Relaxed structures from a DFT study of Hf on Mo's site at the 1/2⟨111⟩ edge dislocation in Mo (Im-3m)

They can include metastable forms and reference structures, such as a clean host or a free molecule. Learned potentials proposed many of the starting structures, and made any amorphous part.

The defect in the dipole's cell (HfMo608), relaxed in PBEsol with the first 430 atoms held:
609
Lattice="39.4671 0 0 0.48 30.9928 -2.5555 0 0 7.6665" pbc="T T T"
Mo 0.737 15.525 -1.279
Mo 19.166 15.548 -1.276
Mo 3.352 15.666 -1.283
Mo 16.553 15.688 -1.271
Mo 5.978 15.79 -1.285
Mo 13.926 15.808 -1.269
Mo 8.623 15.868 -1.281
Mo 11.278 15.875 -1.274
Mo 19.305 20.083 -1.265
Mo 3.249 20.169 -1.292
Mo 16.651 20.191 -1.264
Mo 5.921 20.255 -1.288
Mo 8.605 20.305 -1.281
Mo 11.294 20.31 -1.274
Mo 13.979 20.27 -1.267
Mo 3.116 24.606 -1.279
Mo 16.776 24.633 -1.279
Mo 5.853 24.684 -1.278
Mo 8.585 24.732 -1.278
Mo 11.314 24.739 -1.277
Mo 14.043 24.704 -1.277
Mo 19.711 28.874 -1.284
Mo 2.982 28.958 -1.275
Mo 16.897 29.002 -1.282
Mo 5.782 29.067 -1.276
Mo 8.563 29.141 -1.276
Mo 14.105 29.103 -1.283
Mo 11.332 29.156 -1.281
Mo 7.921 9.15 -0.061
Mo 0.536 0.027 -0.001
Mo 17.433 0.123 -0.001
Mo 3.369 0.162 -0.002
Mo 6.193 0.287 -0.003
Mo 14.602 0.259 -0.001
Mo 8.998 0.365 -0.001
Mo 11.792 0.355 -0.001
Mo 26 4.092 0.002
Mo 28.751 4.053 -0.001
Mo 31.499 4.063 -0.003
Mo 34.255 4.121 -0.004
Mo 23.237 4.174 0.003
Mo 37.024 4.211 -0.005
Mo 0.342 4.321 -0.009
Mo 20.457 4.281 0.006
Mo 3.151 4.448 -0.015
Mo 17.654 4.41 0.012
Mo 6.005 4.602 -0.018
Mo 14.806 4.567 0.015
Mo 11.882 4.737 0
Mo 8.942 4.756 -0.001
Mo 26.061 8.509 -0.007
Mo 28.769 8.474 -0.003
Mo 31.477 8.481 0.001
Mo 34.185 8.527 0.005
Mo 23.36 8.578 -0.009
Mo 36.887 8.604 0.007
Mo 20.668 8.673 -0.008
Mo 39.581 8.703 0.005
Mo 2.783 8.817 0
Mo 17.996 8.785 -0.003
Mo 15.368 8.926 0.015
Mo 5.402 8.957 -0.021
Mo 10.372 9.237 0.008
Mo 28.786 12.909 -0.006
Mo 31.459 12.915 0.003
Mo 26.12 12.958 -0.013
Mo 34.122 12.977 0.009
Mo 23.472 13.054 -0.015
Mo 36.768 13.08 0.011
Mo 20.845 13.179 -0.012
Mo 39.395 13.207 0.009
Mo 2.541 13.349 0.006
Mo 18.233 13.32 -0.008
Mo 5.145 13.5 0.004
Mo 15.631 13.474 -0.004
Mo 7.76 13.626 0.002
Mo 13.021 13.609 -0.001
Mo 10.391 13.67 0
Mo 20.969 17.727 0.007
Mo 39.271 17.75 -0.011
Mo 2.426 17.883 -0.013
Mo 18.353 17.864 0.012
Mo 5.066 17.995 -0.012
Mo 15.719 17.981 0.014
Mo 7.724 18.072 -0.007
Mo 10.396 18.096 0.002
Mo 13.065 18.064 0.01
Mo 2.286 22.367 -0.008
Mo 15.813 22.448 0.007
Mo 18.508 22.36 0.006
Mo 4.986 22.452 -0.007
Mo 7.693 22.509 -0.004
Mo 10.401 22.529 0.001
Mo 13.109 22.507 0.004
Mo 2.124 26.756 0.004
Mo 18.688 26.756 -0.007
Mo 4.898 26.854 0.002
Mo 7.657 26.924 0.001
Mo 10.407 26.95 0
Mo 13.156 26.926 -0.003
Mo 15.914 26.857 -0.004
Mo 21.696 30.924 -0.001
Mo 38.594 30.931 -0.001
Mo 12.836 9.119 0.058
Mo 4.847 6.682 1.25
Mo 7.726 6.818 1.226
Mo 22.242 2.038 1.281
Mo 36.157 2.006 1.274
Mo 38.969 2.127 1.272
Mo 19.421 2.17 1.283
Mo 2.33 2.26 1.269
Mo 16.58 2.319 1.285
Mo 5.179 2.408 1.269
Mo 8.033 2.543 1.271
Mo 13.721 2.477 1.281
Mo 10.875 2.571 1.279
Mo 25.12 6.316 1.276
Mo 27.85 6.268 1.276
Mo 30.578 6.262 1.276
Mo 33.309 6.298 1.277
Mo 22.385 6.396 1.278
Mo 36.044 6.367 1.277
Mo 19.643 6.496 1.283
Mo 38.785 6.46 1.275
Mo 2.066 6.567 1.267
Mo 16.886 6.612 1.296
Mo 14.068 6.742 1.31
Mo 11.056 6.852 1.3
Mo 27.882 10.699 1.27
Mo 30.571 10.69 1.277
Mo 33.258 10.725 1.284
Mo 22.534 10.842 1.262
Mo 25.2 10.752 1.264
Mo 35.934 10.801 1.29
Mo 38.594 10.906 1.29
Mo 1.764 11.03 1.288
Mo 19.887 10.957 1.265
Mo 17.268 11.093 1.27
Mo 4.369 11.178 1.281
Mo 14.681 11.264 1.281
Mo 6.945 11.353 1.271
Mo 12.107 11.42 1.286
Mo 9.524 11.462 1.274
Mo 22.646 15.356 1.27
Mo 38.463 15.43 1.279
Mo 20.036 15.499 1.276
Mo 1.608 15.573 1.275
Mo 17.425 15.642 1.284
Mo 4.225 15.71 1.271
Mo 6.857 15.822 1.271
Mo 14.804 15.772 1.287
Mo 9.509 15.879 1.276
Mo 12.163 15.86 1.284
Mo 1.477 20.097 1.264
Mo 4.138 20.201 1.263
Mo 14.872 20.248 1.29
Mo 17.538 20.157 1.291
Mo 6.814 20.276 1.27
Mo 9.502 20.311 1.276
Mo 12.19 20.302 1.284
Mo 4.029 24.635 1.277
Mo 17.689 24.604 1.276
Mo 6.765 24.704 1.276
Mo 9.495 24.739 1.278
Mo 12.223 24.732 1.278
Mo 14.953 24.684 1.278
Mo 1.106 28.876 1.282
Mo 3.917 28.997 1.28
Mo 17.833 28.961 1.272
Mo 6.712 29.097 1.28
Mo 12.255 29.145 1.275
Mo 15.033 29.074 1.272
Mo 9.486 29.154 1.278
Mo 37.95 4.246 2.55
Mo 1.275 4.361 2.545
Mo 4.096 4.495 2.539
Mo 6.971 4.659 2.537
Mo 26.964 8.493 2.55
Mo 21.564 8.639 2.547
Mo 24.26 8.552 2.547
Mo 6.254 9.014 2.521
Mo 8.748 9.203 2.507
Mo 27.007 12.936 2.544
Mo 24.353 13.019 2.54
Mo 21.718 13.135 2.542
Mo 19.102 13.271 2.546
Mo 0.676 17.796 2.544
Mo 3.303 17.923 2.542
Mo 5.95 18.025 2.544
Mo 3.185 22.398 2.547
Mo 5.887 22.475 2.549
Mo 19.617 26.718 2.547
Mo 1.48 0.072 2.554
Mo 18.378 0.075 2.554
Mo 4.312 0.206 2.554
Mo 15.544 0.216 2.554
Mo 7.13 0.321 2.553
Mo 12.727 0.331 2.556
Mo 9.93 0.373 2.554
Mo 24.16 4.143 2.558
Mo 26.917 4.074 2.557
Mo 29.666 4.051 2.554
Mo 32.417 4.078 2.552
Mo 35.176 4.148 2.552
Mo 21.386 4.243 2.561
Mo 18.592 4.365 2.566
Mo 15.761 4.51 2.57
Mo 12.871 4.684 2.567
Mo 9.923 4.78 2.555
Mo 29.671 8.472 2.554
Mo 32.38 8.492 2.558
Mo 35.087 8.55 2.561
Mo 37.787 8.635 2.562
Mo 1.008 8.739 2.56
Mo 18.882 8.746 2.551
Mo 3.665 8.86 2.552
Mo 16.235 8.876 2.562
Mo 13.665 9.045 2.599
Mo 11.18 9.222 2.593
Mo 29.677 12.905 2.552
Mo 32.348 12.93 2.561
Mo 35.006 13.008 2.566
Mo 37.646 13.12 2.566
Mo 0.801 13.253 2.564
Mo 3.409 13.399 2.561
Mo 16.498 13.422 2.551
Mo 6.015 13.547 2.559
Mo 13.892 13.569 2.553
Mo 8.635 13.652 2.557
Mo 11.269 13.661 2.556
Mo 19.227 17.82 2.566
Mo 16.6 17.945 2.569
Mo 13.952 18.041 2.567
Mo 8.614 18.086 2.55
Mo 11.287 18.092 2.56
Mo 19.405 22.326 2.561
Mo 16.712 22.421 2.562
Mo 8.596 22.52 2.553
Mo 11.304 22.526 2.557
Mo 14.012 22.491 2.56
Mo 3.05 26.791 2.558
Mo 16.837 26.826 2.55
Mo 5.819 26.882 2.557
Mo 8.574 26.938 2.556
Mo 11.323 26.948 2.554
Mo 14.074 26.907 2.552
Mo 39.539 30.976 2.555
Mo 23.177 1.997 3.836
Mo 37.092 2.045 3.829
Mo 20.364 2.124 3.837
Mo 0.443 2.17 3.827
Mo 3.277 2.308 3.824
Mo 17.53 2.267 3.84
Mo 14.674 2.425 3.839
Mo 6.132 2.458 3.825
Mo 8.98 2.568 3.826
Mo 11.822 2.555 3.837
Mo 26.031 6.296 3.831
Mo 28.759 6.262 3.831
Mo 31.488 6.269 3.831
Mo 34.22 6.318 3.832
Mo 23.297 6.366 3.832
Mo 36.957 6.397 3.832
Mo 0.233 6.494 3.828
Mo 20.558 6.461 3.835
Mo 2.987 6.605 3.816
Mo 17.809 6.572 3.845
Mo 5.788 6.724 3.801
Mo 8.73 6.847 3.791
Mo 26.093 10.73 3.821
Mo 28.778 10.691 3.827
Mo 31.467 10.697 3.834
Mo 34.152 10.747 3.842
Mo 23.421 10.809 3.817
Mo 36.823 10.834 3.845
Mo 20.767 10.916 3.819
Mo 39.476 10.945 3.845
Mo 18.138 11.045 3.824
Mo 2.636 11.076 3.842
Mo 5.231 11.236 3.833
Mo 15.54 11.203 3.832
Mo 7.805 11.399 3.826
Mo 12.967 11.376 3.841
Mo 10.387 11.468 3.835
Mo 23.518 15.311 3.824
Mo 36.719 15.337 3.837
Mo 20.905 15.451 3.829
Mo 39.334 15.478 3.833
Mo 2.48 15.62 3.828
Mo 18.296 15.595 3.837
Mo 15.679 15.732 3.841
Mo 5.101 15.752 3.825
Mo 7.739 15.848 3.828
Mo 13.045 15.837 3.841
Mo 10.394 15.881 3.835
Mo 2.362 20.134 3.819
Mo 18.423 20.121 3.846
Mo 5.028 20.23 3.821
Mo 15.762 20.221 3.846
Mo 7.709 20.293 3.827
Mo 10.398 20.313 3.834
Mo 13.085 20.288 3.841
Mo 2.202 24.575 3.833
Mo 18.602 24.572 3.83
Mo 4.942 24.661 3.832
Mo 7.675 24.72 3.832
Mo 10.405 24.741 3.833
Mo 13.133 24.72 3.833
Mo 15.864 24.66 3.832
Mo 2.045 28.918 3.836
Mo 18.771 28.919 3.827
Mo 4.851 29.034 3.835
Mo 15.964 29.04 3.828
Mo 7.638 29.122 3.835
Mo 13.179 29.128 3.829
Mo 10.409 29.159 3.832
Mo 15.018 6.695 3.86
Mo 12.106 6.833 3.881
Mo 19.324 0.027 5.11
Mo 2.425 0.117 5.11
Mo 5.254 0.248 5.109
Mo 16.488 0.17 5.109
Mo 8.065 0.348 5.109
Mo 13.663 0.298 5.111
Mo 10.86 0.369 5.109
Mo 25.081 4.116 5.113
Mo 27.834 4.061 5.111
Mo 30.582 4.054 5.108
Mo 33.335 4.097 5.107
Mo 22.313 4.207 5.115
Mo 36.099 4.179 5.106
Mo 19.526 4.322 5.119
Mo 38.878 4.283 5.103
Mo 2.211 4.403 5.099
Mo 5.047 4.546 5.093
Mo 16.71 4.458 5.126
Mo 13.843 4.626 5.127
Mo 7.948 4.712 5.099
Mo 10.895 4.772 5.108
Mo 25.16 8.528 5.103
Mo 27.866 8.482 5.106
Mo 30.574 8.474 5.11
Mo 33.283 8.508 5.114
Mo 22.462 8.607 5.102
Mo 35.988 8.576 5.117
Mo 19.774 8.708 5.104
Mo 38.685 8.668 5.117
Mo 1.898 8.776 5.114
Mo 17.114 8.829 5.112
Mo 4.54 8.907 5.101
Mo 14.512 8.981 5.139
Mo 7.095 9.082 5.061
Mo 9.574 9.234 5.087
Mo 27.895 12.919 5.101
Mo 30.568 12.907 5.111
Mo 25.235 12.986 5.096
Mo 33.236 12.951 5.118
Mo 35.888 13.042 5.121
Mo 22.594 13.093 5.096
Mo 19.972 13.224 5.099
Mo 38.521 13.163 5.121
Mo 1.672 13.3 5.119
Mo 4.277 13.45 5.115
Mo 17.365 13.37 5.104
Mo 14.762 13.523 5.107
Mo 6.886 13.59 5.114
Mo 12.146 13.64 5.111
Mo 9.513 13.667 5.112
Mo 1.55 17.84 5.099
Mo 20.099 17.774 5.12
Mo 17.478 17.906 5.124
Mo 4.184 17.96 5.098
Mo 14.837 18.013 5.123
Mo 6.836 18.051 5.101
Mo 9.504 18.094 5.109
Mo 12.177 18.081 5.118
Mo 4.085 22.426 5.103
Mo 17.611 22.392 5.118
Mo 6.79 22.494 5.105
Mo 9.499 22.527 5.11
Mo 12.207 22.519 5.113
Mo 14.913 22.471 5.117
Mo 3.974 26.824 5.113
Mo 17.761 26.792 5.105
Mo 6.739 26.905 5.112
Mo 9.491 26.947 5.111
Mo 12.239 26.94 5.108
Mo 14.993 26.884 5.107
Mo 20.75 30.972 5.11
Mo 12.011 9.179 5.168
Mo 6.746 6.771 6.35
Mo 21.304 2.08 6.392
Mo 38.03 2.085 6.383
Mo 1.385 2.214 6.382
Mo 18.477 2.218 6.394
Mo 4.227 2.357 6.38
Mo 15.628 2.372 6.396
Mo 7.084 2.505 6.384
Mo 12.77 2.521 6.391
Mo 9.927 2.575 6.386
Mo 24.209 6.34 6.387
Mo 26.94 6.28 6.386
Mo 29.668 6.26 6.387
Mo 32.398 6.281 6.387
Mo 35.132 6.341 6.387
Mo 21.472 6.427 6.389
Mo 37.871 6.428 6.387
Mo 1.149 6.53 6.381
Mo 18.727 6.533 6.397
Mo 3.913 6.644 6.367
Mo 15.956 6.653 6.412
Mo 13.098 6.794 6.433
Mo 9.837 6.851 6.375
Mo 26.987 10.712 6.378
Mo 29.674 10.688 6.385
Mo 32.363 10.709 6.392
Mo 24.31 10.779 6.374
Mo 35.044 10.772 6.399
Mo 21.649 10.878 6.373
Mo 37.71 10.868 6.401
Mo 0.888 10.987 6.401
Mo 19.011 11 6.377
Mo 3.505 11.125 6.396
Mo 16.403 11.146 6.383
Mo 6.089 11.297 6.385
Mo 13.826 11.325 6.396
Mo 8.665 11.438 6.381
Mo 11.248 11.452 6.396
Mo 21.775 15.403 6.383
Mo 37.592 15.383 6.391
Mo 29.688 19.508 -1.28
Mo 27.107 19.623 -1.29
Mo 32.284 19.579 -1.267
Mo 24.534 19.8 -1.277
Mo 34.845 19.766 -1.281
Mo 37.44 19.926 -1.288
Mo 21.935 19.954 -1.269
Mo 0.597 20.058 -1.292
Mo 27.928 24.183 -1.319
Mo 25.036 24.308 -1.301
Mo 22.26 24.427 -1.291
Mo 37.091 24.397 -1.266
Mo 19.513 24.537 -1.282
Mo 39.841 24.509 -1.276
Mo 28.245 28.448 -1.288
Mo 31.098 28.439 -1.269
Mo 33.942 28.545 -1.271
Mo 25.388 28.588 -1.288
Mo 22.538 28.736 -1.287
Mo 36.802 28.699 -1.27
Mo 39.632 28.833 -1.274
Mo 31.367 24.135 -1.186
Mo 34.295 24.279 -1.25
Mo 28.9 21.765 -0.052
Mo 28.8 17.327 0
Mo 31.44 17.334 -0.004
Mo 26.176 17.428 -0.002
Mo 34.064 17.446 -0.003
Mo 23.574 17.579 0.004
Mo 36.666 17.602 -0.008
Mo 26.416 21.964 -0.034
Mo 33.824 21.984 0.025
Mo 23.838 22.125 -0.004
Mo 36.412 22.142 -0.001
Mo 21.19 22.252 0.003
Mo 39.067 22.263 -0.007
Mo 30.143 26.219 -0.001
Mo 27.166 26.339 -0.014
Mo 33.119 26.351 0.012
Mo 24.299 26.5 -0.018
Mo 35.982 26.511 0.013
Mo 21.477 26.635 -0.013
Mo 38.801 26.642 0.008
Mo 30.144 30.626 -0.002
Mo 27.342 30.681 -0.001
Mo 32.946 30.687 -0.001
Mo 24.526 30.789 -0.002
Mo 35.763 30.798 0
Mo 31.335 21.779 0.052
Mo 28.933 24.133 1.184
Mo 25.981 24.267 1.244
Mo 30.587 1.85 1.275
Mo 25.039 1.931 1.28
Mo 27.82 1.857 1.279
Mo 33.361 1.904 1.275
Mo 27.907 15.137 1.269
Mo 30.564 15.114 1.278
Mo 25.266 15.226 1.267
Mo 33.217 15.175 1.284
Mo 35.849 15.29 1.284
Mo 30.552 19.511 1.275
Mo 27.956 19.565 1.262
Mo 33.133 19.641 1.285
Mo 25.395 19.745 1.276
Mo 35.708 19.821 1.271
Mo 22.805 19.906 1.284
Mo 20.186 20.042 1.289
Mo 38.311 19.972 1.265
Mo 32.359 24.191 1.316
Mo 35.236 24.319 1.296
Mo 23.179 24.387 1.261
Mo 38.009 24.436 1.286
Mo 1.29 24.542 1.278
Mo 20.429 24.502 1.271
Mo 29.187 28.436 1.268
Mo 26.344 28.534 1.268
Mo 32.04 28.455 1.285
Mo 34.898 28.598 1.285
Mo 23.483 28.689 1.267
Mo 37.747 28.744 1.284
Mo 20.651 28.829 1.27
Mo 37.534 17.652 2.547
Mo 29.726 21.66 2.51
Mo 27.264 21.907 2.51
Mo 24.715 22.076 2.54
Mo 0.493 22.3 2.548
Mo 28.164 26.27 2.541
Mo 31.149 26.295 2.524
Mo 25.242 26.452 2.532
Mo 22.415 26.592 2.542
Mo 29.68 17.316 2.553
Mo 27.047 17.386 2.555
Mo 32.317 17.364 2.552
Mo 24.44 17.528 2.557
Mo 34.932 17.498 2.55
Mo 21.839 17.68 2.562
Mo 32.163 21.845 2.609
Mo 34.677 22.041 2.568
Mo 22.079 22.213 2.558
Mo 37.292 22.186 2.553
Mo 34.076 26.403 2.571
Mo 36.926 26.556 2.569
Mo 39.733 26.682 2.561
Mo 28.28 30.648 2.553
Mo 31.076 30.636 2.554
Mo 25.466 30.748 2.555
Mo 33.88 30.714 2.555
Mo 36.708 30.843 2.555
Mo 22.638 30.879 2.555
Mo 28.743 1.848 3.834
Mo 25.97 1.898 3.835
Mo 31.51 1.861 3.83
Mo 34.293 1.937 3.83
Mo 28.791 15.12 3.828
Mo 31.45 15.127 3.835
Mo 26.143 15.191 3.822
Mo 34.097 15.209 3.84
Mo 28.817 19.522 3.823
Mo 31.424 19.53 3.839
Mo 26.25 19.682 3.824
Mo 33.99 19.701 3.837
Mo 23.672 19.856 3.838
Mo 36.571 19.877 3.824
Mo 21.062 19.999 3.843
Mo 39.186 20.016 3.819
Hf 30.153 24.075 3.834
Mo 26.921 24.224 3.787
Mo 24.11 24.348 3.81
Mo 21.343 24.465 3.824
Mo 38.927 24.473 3.838
Mo 30.143 28.435 3.833
Mo 27.289 28.492 3.82
Mo 32.996 28.501 3.843
Mo 24.437 28.637 3.823
Mo 35.848 28.647 3.841
Mo 21.593 28.784 3.825
Mo 38.691 28.789 3.839
Mo 33.358 24.234 3.874
Mo 36.16 24.359 3.852
Mo 30.561 17.319 5.109
Mo 27.924 17.353 5.11
Mo 33.194 17.401 5.107
Mo 25.308 17.477 5.112
Mo 22.707 17.629 5.116
Mo 35.8 17.55 5.105
Mo 38.402 17.702 5.101
Mo 28.073 21.832 5.052
Mo 32.973 21.928 5.148
Mo 25.567 22.023 5.09
Mo 35.533 22.093 5.12
Mo 22.961 22.171 5.109
Mo 38.176 22.226 5.104
Mo 1.389 22.334 5.103
Mo 20.299 22.29 5.116
Mo 29.137 26.291 5.141
Mo 32.123 26.279 5.123
Mo 26.207 26.39 5.092
Mo 23.353 26.546 5.093
Mo 35.04 26.465 5.131
Mo 37.864 26.6 5.12
Mo 1.197 26.72 5.116
Mo 20.545 26.677 5.101
Mo 29.212 30.633 5.109
Mo 26.409 30.707 5.109
Mo 32.008 30.653 5.111
Mo 23.582 30.835 5.11
Mo 34.823 30.757 5.11
Mo 37.651 30.886 5.11
Mo 30.507 21.664 5.159
Mo 29.665 1.843 6.388
Mo 26.895 1.875 6.391
Mo 32.436 1.88 6.385
Mo 24.11 1.962 6.39
Mo 35.222 1.969 6.386
Mo 29.678 15.111 6.384
Mo 32.335 15.149 6.394
Mo 27.023 15.16 6.378
Mo 34.974 15.247 6.395
Mo 24.391 15.267 6.379
